Relaxed structures from a DFT study of these cases:
- a C vacancy near the interface of SiO2 on the polar faces of 4H-SiC
- a C vacancy with 4 N in place of 4 Si beside it near the interface of SiO2 on the polar faces of 4H-SiC

They can include metastable forms and reference structures, such as a clean host or a free molecule. Learned potentials proposed many of the starting structures, and made any amorphous part.

A periodic cell (C90H8N4O63Si116, charge +4), relaxed in HSE06:
281
Lattice="11.0972 0 0 -0.4268 11.089 0 -0.8096 0.6209 25.9901" pbc="T T T"
C 4.05 4.656 0.542
C 4.924 1.654 0.672
C 6.142 6.89 0.737
C 3.155 7.649 0.657
C 8.261 9.056 0.736
C 10.835 0.137 0.805
C 7.951 1.073 0.759
C 1.871 2.404 0.794
C 9.997 3.076 0.832
C 7.018 3.917 0.818
C 0.957 5.326 0.752
C 9.174 6.095 0.838
C 0.171 8.315 0.846
C 5.292 9.841 0.815
C 2.304 10.587 0.795
Si 3.616 2.919 1.234
Si 2.74 5.877 1.181
Si 5.722 5.159 1.309
Si 4.861 8.11 1.349
Si 7.022 10.351 1.281
Si 1.44 0.683 1.399
Si 6.581 2.199 1.361
Si 0.59 3.604 1.403
Si 8.725 4.345 1.412
Si 7.84 7.347 1.368
Si 1.885 8.843 1.363
Si 9.966 9.524 1.399
Si 4.02 11.067 1.372
Si 9.619 1.389 1.521
Si -0.238 6.609 1.461
C 3.602 2.917 3.189
C 5.71 5.141 3.229
C 2.737 5.866 3.161
C 7.016 10.335 3.222
C 1.444 0.689 3.296
C 6.574 2.174 3.268
C 0.603 3.627 3.302
C 8.718 4.378 3.303
C -0.234 6.591 3.327
C 7.859 7.342 3.267
C 4.861 8.101 3.253
C 1.892 8.828 3.272
C 9.982 9.542 3.296
C 4.019 11.06 3.274
C 9.577 1.408 3.372
Si 3.158 1.196 3.839
Si 5.294 3.417 3.823
Si 2.324 4.148 3.815
Si 4.431 6.374 3.837
Si 6.157 0.447 3.859
Si 0.182 1.913 3.939
Si 8.275 2.653 3.9
Si 10.43 4.864 3.907
Si 7.421 5.62 3.867
Si 1.483 7.093 3.867
Si 9.565 7.823 3.902
Si 6.577 8.596 3.85
Si 3.591 9.334 3.875
Si 0.598 10.043 3.895
Si 8.705 10.768 3.917
C 6.15 0.438 5.79
C 3.15 1.191 5.78
C 0.157 1.907 5.837
C 8.256 2.646 5.817
C 5.29 3.411 5.759
C 2.329 4.137 5.772
C 10.429 4.858 5.802
C 7.421 5.612 5.778
C 4.436 6.386 5.765
C 1.484 7.089 5.782
C 9.569 7.819 5.796
C 6.573 8.59 5.769
C 3.591 9.343 5.809
C 0.603 10.045 5.809
C 8.696 10.765 5.814
Si 6.541 2.159 6.332
Si 3.602 2.899 6.264
Si 4.018 11.069 6.346
Si 1.437 0.683 6.405
Si 9.524 1.396 6.417
Si 0.618 3.632 6.384
Si 8.709 4.377 6.378
Si 5.704 5.153 6.355
Si 2.755 5.864 6.388
Si -0.231 6.592 6.376
Si 7.849 7.346 6.371
Si 4.877 8.116 6.403
Si 1.892 8.816 6.403
Si 9.988 9.54 6.408
Si 6.999 10.289 6.429
C 1.446 0.703 8.323
C 9.46 1.397 8.312
N 3.767 2.723 8.273
C 0.692 3.611 8.279
C 8.706 4.33 8.264
C 5.673 5.133 8.26
C 2.77 5.789 8.305
C -0.217 6.583 8.26
C 7.841 7.337 8.255
C 4.867 8.166 8.325
C 1.931 8.824 8.304
C 9.996 9.544 8.3
C 6.986 10.298 8.341
C 4.471 0.233 8.402
C 6.275 2.107 8.363
C 4.862 1.666 8.459
Si 6.932 3.898 8.834
Si 9.145 6.118 8.832
Si 1.969 2.383 8.918
Si 10.032 3.08 8.855
Si 4.037 4.536 8.911
Si 1.042 5.348 8.911
Si 6.137 6.887 8.904
Si 3.204 7.568 8.932
Si 0.192 8.312 8.91
Si 8.285 9.045 8.927
Si 2.29 10.577 8.947
Si 10.358 11.278 8.923
Si 7.721 0.916 9.024
Si 5.297 9.921 9.031
N 7.034 4.073 10.54
C 10.047 3.061 10.712
C 9.172 6.101 10.679
N 2.097 10.461 10.683
C 2.099 2.476 10.847
C 3.952 4.38 10.849
C 1.043 5.331 10.82
C 6.117 6.835 10.79
C 3.205 7.556 10.835
C 0.205 8.27 10.798
C 8.34 8.976 10.816
C -0.715 11.297 10.801
C 7.714 0.876 10.983
Si 8.706 4.349 11.033
C 5.331 9.915 10.982
Si 1.485 0.635 11.336
Si 5.794 5.034 11.318
Si 0.596 3.627 11.435
Si -0.265 6.551 11.4
Si 7.882 7.246 11.408
Si 1.895 8.82 11.358
Si 10.04 9.517 11.41
Si 9.509 1.412 11.496
N 3.363 3.09 11.522
Si 2.731 5.819 11.453
Si 4.898 8.106 11.509
Si 7.121 10.159 11.54
C 6.469 1.095 11.903
C 5.052 11.139 11.909
C 3.773 2.691 12.714
C 8.682 4.255 12.749
C 1.502 0.63 13.152
C 6.611 1.927 13.226
C 5.833 4.996 13.155
C 1.945 8.822 13.216
C 4.231 10.956 13.241
C -0.267 6.473 13.313
C 7.921 7.18 13.303
C 10.071 9.499 13.275
C 9.61 1.385 13.443
C 0.528 3.58 13.373
C 2.786 5.82 13.37
C 4.967 7.981 13.42
C 7.118 10.151 13.425
Si 5.386 3.282 13.638
Si 3.234 1.034 13.665
Si 8.329 2.767 13.782
Si 10.092 4.732 13.815
Si 7.612 5.354 13.764
Si 0.667 10.024 13.85
Si 4.595 6.218 13.898
Si 1.42 7.16 13.876
Si 9.611 7.761 13.876
Si 0.261 1.813 13.969
Si 6.723 8.431 14.038
Si 3.64 9.185 13.976
Si 8.797 10.692 13.99
Si 5.838 11.388 14.123
Si 1.787 4.56 14.202
C 8.626 4.282 15.08
O 3.075 1.103 15.304
O 5.206 3.387 15.261
H 1.319 7.262 15.326
O 4.865 5.992 15.479
O 9.586 7.887 15.492
O 0.815 10.25 15.46
O 0.569 1.669 15.589
O 3.38 8.979 15.584
O 8.827 10.451 15.605
O 7.053 8.476 15.652
O 5.676 11.439 15.7
O 1.594 4.691 15.769
Si 1.715 0.583 16.124
H 8.61 4.301 16.166
Si 8.548 8.948 16.185
Si 5.074 4.621 16.343
O 2.576 6.784 17.042
H 10.481 1.765 17.138
O 3.708 4.366 17.144
Si 3.162 8.307 17.09
Si 2.338 5.207 17.184
Si 6.257 0.757 17.262
O 7.474 1.808 17.337
O 6.211 4.844 17.443
O 1.847 0.433 17.71
O 4.626 8.277 17.727
O 8.824 8.919 17.732
O 4.891 1.486 17.758
O 10.041 1.462 17.934
O 2.114 9.113 18.001
O 6.145 10.453 18.014
Si 8.667 2.15 18.391
O 8.844 3.77 18.449
O 1.549 4.709 18.473
O 8.998 6.465 18.7
Si 5.635 9.074 18.704
Si 1.522 10.343 18.89
Si 8.444 7.963 18.979
Si 5.857 4.935 19.078
O 6.831 8.056 19.061
Si 4.488 2.178 19.187
O 2.922 2.572 19.289
H 4.852 5.967 19.324
Si 8.72 5.047 19.447
O 5.341 3.483 19.496
O 0.085 10.086 19.567
Si 1.88 3.713 19.747
O 8.2 1.5 19.788
O 7.188 5.181 19.94
O 4.852 9.481 20.035
O 2.527 10.63 20.134
O 0.489 3.047 20.217
O 4.954 1.108 20.282
O 9.127 8.578 20.279
O 9.705 4.836 20.695
Si 4.061 10.715 20.696
Si -0.945 9.72 20.78
O 2.46 4.605 20.983
Si 8.684 1.157 21.291
Si -0.553 3.609 21.343
O 9.274 10.982 21.277
O 9.535 2.445 21.789
O 1.065 6.689 21.787
O -0.145 9.051 22.022
O 7.351 0.9 22.199
Si 1.639 5.241 22.238
O 4.516 10.66 22.246
O 0.375 4.236 22.532
Si 0.216 7.668 22.755
Si 5.622 11.526 23.072
O 9.98 6.854 23.243
O 2.5 5.503 23.582
O 5.214 1.576 23.833
O 1.147 7.955 24.058
O 8.822 4.509 24.159
O 4.144 3.726 24.276
O 3.933 8.222 24.311
O 6.675 8.269 24.33
O 6.158 10.683 24.335
O 2.614 1.622 24.408
O 9.746 2.068 24.376
O 5.067 6.021 24.36
O 2.384 10.155 24.383
O 8.707 10.402 24.384
O -0.012 11.28 24.378
Si 9.592 5.927 24.499
Si 3.678 5.193 24.638
Si 4.083 2.22 24.755
Si 5.31 7.545 24.848
Si 2.434 8.595 24.782
Si 7.309 9.699 24.86
Si 1.489 11.357 24.929
Si 9.619 11.66 24.92
Si 8.781 3.162 25.082
O -0.107 5.69 25.338
O 7.426 2.184 25.382
O 8.564 6.81 25.404
H 0.975 3.031 25.689
H 6.238 4.529 25.712
H -0.657 8.888 25.741
H 4.452 10.471 25.711

A periodic cell (C90H8N4O63Si116, charge -1, net moment 1 μB), relaxed in HSE06:
281
Lattice="11.0972 0 0 -0.4268 11.089 0 -0.8096 0.6209 25.9901" pbc="T T T"
C 4.047 4.65 0.541
C 4.928 1.649 0.681
C 6.142 6.881 0.743
C 3.154 7.643 0.668
C 8.264 9.05 0.736
C 10.84 0.133 0.809
C 7.952 1.071 0.769
C 1.875 2.401 0.807
C 10.004 3.074 0.835
C 7.019 3.913 0.822
C 0.96 5.319 0.77
C 9.175 6.09 0.841
C 0.171 8.309 0.847
C 5.293 9.836 0.817
C 2.305 10.583 0.803
Si 2.74 5.868 1.225
Si 3.617 2.913 1.282
Si 5.721 5.148 1.343
Si 7.023 10.346 1.307
Si 1.447 0.683 1.433
Si 6.584 2.197 1.399
Si 0.598 3.599 1.443
Si 8.724 4.342 1.435
Si 7.841 7.341 1.39
Si 4.863 8.106 1.376
Si 1.882 8.84 1.391
Si 9.97 9.52 1.423
Si 4.022 11.064 1.409
Si 9.62 1.385 1.543
Si -0.237 6.604 1.484
C 3.605 2.916 3.203
C 5.705 5.13 3.237
C 2.735 5.859 3.171
C 7.024 10.327 3.211
C 1.451 0.691 3.305
C 6.575 2.171 3.275
C 0.605 3.627 3.314
C 8.718 4.378 3.301
C -0.237 6.59 3.331
C 7.858 7.337 3.269
C 4.862 8.094 3.252
C 1.89 8.827 3.272
C 9.985 9.541 3.299
C 4.019 11.059 3.279
C 9.585 1.405 3.37
Si 6.164 0.439 3.889
Si 3.168 1.203 3.914
Si 8.279 2.649 3.93
Si 5.286 3.403 3.898
Si 2.333 4.138 3.897
Si 10.428 4.861 3.937
Si 7.414 5.611 3.894
Si 4.429 6.366 3.872
Si 1.484 7.092 3.897
Si 9.563 7.823 3.925
Si 6.575 8.593 3.872
Si 3.594 9.331 3.911
Si 0.605 10.05 3.925
Si 8.706 10.769 3.939
Si 0.189 1.914 3.974
C 6.183 0.407 5.751
C 3.152 1.179 5.804
C 0.166 1.914 5.848
C 8.269 2.642 5.792
C 5.302 3.401 5.789
C 2.357 4.113 5.793
C 10.418 4.867 5.81
C 7.41 5.61 5.783
C 4.431 6.377 5.774
C 1.476 7.099 5.787
C 9.56 7.827 5.801
C 6.573 8.583 5.77
C 3.598 9.339 5.786
C 0.603 10.056 5.816
C 8.703 10.768 5.816
Si 1.463 0.701 6.446
Si 9.53 1.412 6.432
Si 6.537 2.122 6.42
Si 0.636 3.649 6.419
Si 8.692 4.361 6.394
Si 5.686 5.125 6.393
Si 2.74 5.847 6.421
Si -0.238 6.6 6.394
Si 7.837 7.34 6.388
Si 4.861 8.114 6.415
Si 1.909 8.837 6.417
Si 9.993 9.553 6.427
Si 6.997 10.292 6.441
Si 4.053 11.095 6.448
Si 3.695 2.805 6.563
C 5.073 1.454 8.031
C 1.47 0.759 8.345
C 9.497 1.398 8.316
C 6.458 2.051 8.302
N 3.332 3.144 8.267
C 0.567 3.664 8.301
C 8.646 4.341 8.267
C 5.621 5.108 8.28
C 2.713 5.912 8.325
C -0.254 6.619 8.263
C 7.819 7.338 8.26
C 4.868 8.132 8.326
C 1.915 8.883 8.305
C 9.995 9.567 8.307
C 6.998 10.287 8.348
C 4.101 11.141 8.34
Si 6.877 3.834 8.844
Si 9.114 6.116 8.831
Si -0.272 0.221 8.93
Si 9.972 3.112 8.859
Si 3.913 4.604 8.949
Si 1.003 5.386 8.919
Si 6.107 6.848 8.908
Si 3.17 7.628 8.93
Si 0.192 8.343 8.91
Si 8.282 9.049 8.928
Si 7.767 0.921 9.023
Si 1.898 2.506 8.96
Si 5.295 9.876 9.029
Si 2.349 10.63 8.956
N 6.993 4.082 10.553
C 9.989 3.083 10.711
C 9.146 6.11 10.676
N 2.084 10.498 10.7
C 1.017 5.359 10.821
C 6.096 6.841 10.797
C 3.183 7.621 10.825
C 0.193 8.294 10.796
C 8.338 8.981 10.818
C -0.719 11.321 10.813
C 2.032 2.533 10.896
C 3.898 4.452 10.889
C 7.717 0.864 10.998
Si 8.658 4.357 11.033
C 5.347 9.913 10.996
Si 1.494 0.699 11.343
Si 5.728 5.026 11.315
Si 0.562 3.634 11.441
Si 2.729 5.864 11.44
Si -0.283 6.566 11.389
Si 7.857 7.251 11.398
Si 1.884 8.862 11.362
Si 10.035 9.542 11.402
Si 9.493 1.43 11.489
Si 4.881 8.124 11.498
Si 7.119 10.162 11.537
N 3.31 3.15 11.554
C 6.447 1.109 11.901
C 5.035 11.158 11.907
C 8.68 4.279 12.753
C 3.498 2.954 13.092
C 1.499 0.644 13.178
C 6.576 1.964 13.228
C 5.814 4.999 13.168
C 1.917 8.811 13.232
C 4.191 10.986 13.246
C 2.77 5.861 13.333
C -0.293 6.495 13.292
C 7.902 7.196 13.301
C 10.055 9.519 13.275
C 9.593 1.405 13.449
C 0.528 3.61 13.377
C 4.95 8.001 13.422
C 7.111 10.161 13.429
Si 3.225 1.135 13.7
Si 5.301 3.292 13.681
Si 8.306 2.791 13.765
Si 10.139 4.736 13.794
Si 7.6 5.361 13.752
Si 9.604 7.769 13.846
Si 0.663 10.031 13.837
Si 0.254 1.851 13.945
Si 4.558 6.227 13.859
Si 1.425 7.081 13.854
Si 3.61 9.205 13.946
Si 2.213 4.194 13.961
Si 6.7 8.442 14.018
Si 8.787 10.717 13.973
Si 5.823 11.402 14.066
C 8.633 4.302 15.068
O 5.356 3.419 15.346
H 1.278 7.213 15.302
O 3.067 1.06 15.364
O 4.852 6.015 15.471
O 9.571 7.895 15.479
O 0.778 10.223 15.472
O 0.532 1.649 15.599
O 1.985 4.472 15.596
O 3.377 8.976 15.588
O 8.81 10.468 15.607
O 7.032 8.485 15.654
O 5.688 11.426 15.67
Si 1.683 0.561 16.101
Si 8.534 8.955 16.144
H 8.612 4.318 16.154
Si 5.182 4.687 16.347
H 10.437 1.665 17.049
Si 2.45 5.104 17.022
O 2.576 6.718 17.005
Si 3.138 8.247 17.037
Si 6.25 0.732 17.208
O 3.894 4.427 17.29
O 7.457 1.793 17.354
O 6.316 4.972 17.465
O 4.888 1.444 17.743
O 4.589 8.237 17.741
O 8.812 8.916 17.708
O 1.393 11.481 17.709
O 10.043 1.467 17.907
O 2.1 9.043 18.001
O 6.131 10.431 17.987
O 1.575 4.617 18.297
Si 8.666 2.131 18.371
O 8.835 3.749 18.484
O 8.998 6.456 18.703
Si 5.619 9.052 18.664
Si 8.435 7.959 18.94
Si 1.531 10.3 18.852
O 6.822 8.04 19.042
Si 4.524 2.179 19.145
Si 5.887 4.947 19.069
O 2.965 2.576 19.288
O 5.431 3.454 19.441
H 4.87 5.938 19.403
Si 8.719 5.041 19.452
Si 1.894 3.73 19.631
O 0.107 10.048 19.584
O 8.229 1.466 19.779
O 7.202 5.183 19.982
O 4.883 9.481 20.025
O 0.51 3.062 20.144
O 2.549 10.607 20.099
O 4.965 1.116 20.267
O 9.113 8.57 20.255
O 9.728 4.836 20.689
Si 4.079 10.716 20.665
Si -0.943 9.689 20.772
O 2.446 4.657 20.869
Si 8.706 1.143 21.282
Si -0.514 3.598 21.294
O 9.284 10.957 21.28
O 9.586 2.426 21.751
O 1.064 6.683 21.774
O -0.167 9.016 22.026
O 7.367 0.916 22.192
Si 1.672 5.235 22.182
O 4.532 10.671 22.22
O 0.43 4.204 22.479
Si 0.22 7.642 22.769
Si 5.631 11.534 23.068
O 9.989 6.82 23.245
O 2.543 5.477 23.52
O 5.214 1.576 23.828
O 1.166 7.93 24.051
O 8.843 4.489 24.154
O 4.144 3.714 24.275
O 5.061 6.022 24.349
O 3.929 8.217 24.317
O 6.664 8.27 24.331
O 6.172 10.676 24.309
O 2.632 1.6 24.406
O 9.739 2.055 24.369
O 2.361 10.138 24.381
O 8.709 10.4 24.382
O -0.008 11.287 24.378
Si 9.597 5.909 24.522
Si 3.678 5.183 24.65
Si 4.091 2.213 24.786
Si 2.434 8.586 24.813
Si 5.306 7.538 24.873
Si 7.311 9.695 24.877
Si 9.624 11.655 24.943
Si 1.49 11.35 24.956
Si 8.789 3.151 25.105
O -0.097 5.701 25.343
O 7.429 2.182 25.382
O 8.552 6.79 25.397
H 0.98 3.032 25.704
H 6.238 4.522 25.718
H -0.66 8.884 25.743
H 4.446 10.469 25.716

A periodic cell (C90H8N4O63Si116, charge -2), relaxed in HSE06:
281
Lattice="11.0972 0 0 -0.4268 11.089 0 -0.8096 0.6209 25.9901" pbc="T T T"
C 4.054 4.641 0.547
C 4.936 1.642 0.686
C 6.151 6.868 0.746
C 3.163 7.637 0.665
C 8.279 9.036 0.727
C 10.854 0.125 0.811
C 7.963 1.063 0.763
C 1.886 2.393 0.813
C 10.013 3.067 0.829
C 7.027 3.904 0.822
C 0.97 5.311 0.77
C 9.185 6.08 0.839
C 0.182 8.299 0.844
C 5.302 9.828 0.813
C 2.315 10.576 0.804
Si 2.748 5.863 1.234
Si 3.624 2.906 1.305
Si 7.038 10.333 1.297
Si 1.463 0.678 1.447
Si 6.595 2.189 1.405
Si 0.606 3.591 1.448
Si 8.732 4.334 1.437
Si 5.727 5.133 1.357
Si 7.852 7.329 1.392
Si 4.873 8.098 1.379
Si 1.891 8.832 1.395
Si 9.983 9.51 1.425
Si 4.033 11.056 1.416
Si 9.631 1.378 1.542
Si -0.227 6.594 1.488
C 3.607 2.915 3.218
C 5.709 5.111 3.249
C 2.743 5.858 3.163
C 4.873 8.082 3.249
C 7.046 10.308 3.189
C 1.472 0.688 3.318
C 6.586 2.161 3.275
C 0.606 3.619 3.306
C 8.725 4.372 3.297
C -0.228 6.583 3.333
C 7.868 7.324 3.267
C 1.898 8.822 3.27
C 9.999 9.532 3.297
C 4.031 11.052 3.28
C 9.599 1.395 3.365
Si 6.19 0.417 3.87
Si 3.192 1.21 3.948
Si 8.294 2.641 3.927
Si 5.282 3.379 3.931
Si 2.325 4.146 3.93
Si 10.434 4.853 3.946
Si 7.417 5.597 3.9
Si 4.432 6.353 3.877
Si 1.493 7.088 3.906
Si 9.573 7.815 3.928
Si 6.585 8.581 3.868
Si 3.604 9.321 3.911
Si 0.619 10.048 3.932
Si 8.72 10.76 3.934
Si 0.204 1.912 3.979
C 6.238 0.36 5.706
C 3.193 1.15 5.836
C 0.187 1.917 5.849
C 8.302 2.636 5.779
C 5.333 3.357 5.822
C 2.284 4.187 5.762
C 10.397 4.87 5.815
C 7.401 5.598 5.786
C 4.43 6.359 5.775
C 1.474 7.125 5.794
C 9.561 7.826 5.802
C 6.581 8.565 5.765
C 3.61 9.314 5.776
C 0.613 10.065 5.82
C 8.725 10.762 5.811
Si 9.553 1.41 6.426
Si 6.591 2.063 6.409
Si 0.651 3.668 6.409
Si 8.687 4.357 6.394
Si 5.674 5.097 6.399
Si 2.722 5.835 6.409
Si -0.235 6.598 6.391
Si 7.838 7.326 6.385
Si 4.864 8.094 6.409
Si 1.915 8.847 6.418
Si 10.008 9.551 6.425
Si 7.022 10.27 6.425
Si 4.123 11.056 6.445
Si 1.49 0.712 6.452
Si 3.955 2.548 6.849
C 5.069 1.452 7.916
C 9.497 1.403 8.314
C 6.47 2.05 8.267
N 3.254 3.217 8.313
C 0.536 3.679 8.302
C 8.629 4.348 8.271
C 5.607 5.106 8.289
C 2.696 5.942 8.328
C -0.264 6.627 8.265
C 7.812 7.337 8.259
C 4.861 8.131 8.325
C 1.906 8.899 8.309
C 9.994 9.572 8.308
C 7.002 10.281 8.335
C 4.096 11.131 8.316
C 1.469 0.771 8.356
Si 6.864 3.825 8.845
Si 9.107 6.118 8.826
Si -0.273 0.229 8.927
Si 9.955 3.122 8.854
Si 0.993 5.394 8.915
Si 6.097 6.847 8.904
Si 3.158 7.644 8.925
Si 0.189 8.349 8.905
Si 8.28 9.048 8.92
Si 7.757 0.924 8.989
Si 1.857 2.53 8.973
Si 3.886 4.642 8.959
Si 5.287 9.884 8.999
Si 2.354 10.642 8.961
N 6.977 4.088 10.562
C 9.973 3.092 10.712
C 9.135 6.116 10.676
N 2.07 10.509 10.715
C 1.004 5.368 10.826
C 6.085 6.85 10.797
C 3.171 7.635 10.828
C 0.183 8.302 10.797
C 8.33 8.986 10.815
C -0.731 11.328 10.814
C 2.005 2.544 10.911
C 3.882 4.476 10.903
C 7.705 0.871 10.987
Si 8.642 4.365 11.03
C 5.337 9.921 10.985
Si 1.479 0.708 11.345
Si 5.714 5.036 11.314
Si 0.543 3.646 11.444
Si 2.713 5.879 11.443
Si -0.295 6.575 11.385
Si 7.846 7.259 11.391
Si 1.871 8.875 11.362
Si 10.025 9.55 11.397
Si 9.477 1.438 11.478
Si 4.87 8.136 11.487
Si 7.109 10.17 11.522
N 3.287 3.169 11.561
C 6.436 1.117 11.892
C 5.025 11.165 11.898
C 8.669 4.291 12.753
C 3.483 2.966 13.095
C 1.484 0.654 13.185
C 6.564 1.974 13.221
C 5.801 5.01 13.171
C 1.903 8.819 13.237
C 4.178 10.995 13.241
C 2.755 5.874 13.342
C -0.306 6.505 13.294
C 7.889 7.206 13.3
C 10.043 9.528 13.275
C 9.579 1.414 13.448
C 0.512 3.621 13.387
C 4.938 8.011 13.42
C 7.1 10.169 13.422
Si 3.211 1.144 13.696
Si 5.289 3.303 13.676
Si 8.293 2.801 13.759
Si 10.126 4.748 13.796
Si 7.586 5.371 13.75
Si 9.591 7.779 13.842
Si 0.649 10.039 13.837
Si 0.239 1.861 13.945
Si 4.545 6.238 13.856
Si 1.409 7.092 13.858
Si 3.599 9.214 13.939
Si 2.2 4.204 13.961
Si 6.687 8.452 14.011
Si 8.774 10.726 13.966
Si 5.813 11.41 14.051
C 8.618 4.311 15.069
O 5.346 3.427 15.346
H 1.258 7.226 15.307
O 3.057 1.067 15.366
O 4.841 6.027 15.473
O 9.558 7.904 15.478
O 0.765 10.229 15.477
O 0.517 1.656 15.605
O 1.978 4.476 15.604
O 3.371 8.989 15.588
O 8.796 10.478 15.604
O 7.018 8.496 15.652
O 5.684 11.438 15.66
Si 1.671 0.568 16.097
Si 8.52 8.965 16.136
H 8.595 4.326 16.154
Si 5.176 4.697 16.34
H 10.428 1.661 17.039
Si 2.447 5.113 17.021
O 2.569 6.727 17.008
Si 3.133 8.255 17.03
Si 6.244 0.739 17.197
O 3.893 4.44 17.294
O 7.449 1.799 17.356
O 6.312 4.981 17.462
O 4.882 1.45 17.737
O 4.583 8.241 17.739
O 8.802 8.923 17.702
O 1.386 11.488 17.709
O 10.037 1.472 17.902
O 2.1 9.05 18.002
O 6.124 10.438 17.98
O 1.575 4.628 18.303
Si 8.662 2.134 18.369
O 8.83 3.752 18.486
O 8.992 6.461 18.702
Si 5.613 9.058 18.657
Si 1.528 10.308 18.85
Si 8.43 7.966 18.933
O 6.816 8.048 19.04
Si 4.52 2.184 19.139
Si 5.883 4.953 19.063
O 2.962 2.581 19.285
O 5.428 3.458 19.435
H 4.867 5.943 19.403
Si 8.714 5.046 19.451
Si 1.894 3.737 19.633
O 0.107 10.05 19.584
O 8.229 1.469 19.778
O 7.197 5.187 19.979
O 4.879 9.488 20.019
O 0.508 3.07 20.142
O 2.547 10.616 20.098
O 9.109 8.576 20.249
O 4.963 1.122 20.261
O 9.725 4.841 20.688
Si 4.078 10.724 20.663
Si -0.944 9.689 20.772
O 2.451 4.655 20.874
Si 8.706 1.145 21.282
Si -0.515 3.604 21.294
O 9.285 10.959 21.277
O 9.586 2.43 21.745
O 1.07 6.68 21.774
O -0.168 9.008 22.021
O 7.367 0.919 22.188
Si 1.678 5.233 22.19
O 4.535 10.678 22.215
O 0.431 4.205 22.477
Si 0.226 7.638 22.772
Si 5.635 11.532 23.073
O 9.996 6.814 23.244
O 2.547 5.47 23.526
O 5.22 1.57 23.836
O 1.177 7.931 24.044
O 8.859 4.479 24.145
O 4.146 3.706 24.271
O 5.062 6.014 24.346
O 3.939 8.211 24.315
O 6.668 8.259 24.325
O 6.185 10.662 24.297
O 2.64 1.593 24.405
O 9.748 2.044 24.366
O 2.369 10.134 24.377
O 8.719 10.394 24.376
O 0.003 11.279 24.375
Si 9.607 5.9 24.524
Si 3.683 5.173 24.663
Si 4.095 2.209 24.798
Si 2.444 8.583 24.818
Si 5.312 7.528 24.878
Si 7.324 9.682 24.875
Si 9.636 11.646 24.947
Si 1.499 11.344 24.962
Si 8.799 3.143 25.105
O -0.085 5.701 25.339
O 7.437 2.176 25.374
O 8.557 6.779 25.392
H 0.997 3.021 25.71
H 6.242 4.515 25.719
H -0.65 8.873 25.741
H 4.448 10.46 25.711
